Relaxed crystal structures

SrB2S4 (P21/c), relaxed in r2SCAN+rVV10:
{"group": "P2_1/c", "cell": {"a": 6.471, "b": 14.154, "c": 6.088, "beta": 110.5}, "sites": [["Sr", "4e", 0.1884, 0.1027, 0.3046], ["B", "4e", 0.2684, 0.7277, 0.8188], ["B", "4e", 0.4651, 0.584, 0.5686], ["S", "4e", 0.0815, 0.7382, 0.0031], ["S", "4e", 0.2649, 0.0076, 0.8514], ["S", "4e", 0.3673, 0.5992, 0.8287], ["S", "4e", 0.4716, 0.1962, 0.0598]]}
